Relaxed structures from a DFT study of Ti2O3 (Pnma)

They can include metastable forms and reference structures, such as a clean host or a free molecule. Learned potentials proposed many of the starting structures, and made any amorphous part.

A crystal (Ti2O3), relaxed in rev-vdW-DF2:
{"group": "R-3c", "cell": {"a": 5.08, "c": 13.911}, "sites": [["O", "18e", 0, 0.3125, 0.25], ["Ti", "12c", 0, 0, 0.1545]]}

A crystal (Ti2O3), relaxed in rev-vdW-DF2:
{"group": "Pnma", "cell": {"a": 7.829, "b": 2.836, "c": 8.132}, "sites": [["O", "4c", 0.0575, 0.75, 0.6247], ["O", "4c", 0.1209, 0.25, 0.0528], ["O", "4c", 0.2074, 0.75, 0.3093], ["Ti", "4c", 0.0299, 0.25, 0.8155], ["Ti", "4c", 0.1964, 0.25, 0.4815]]}
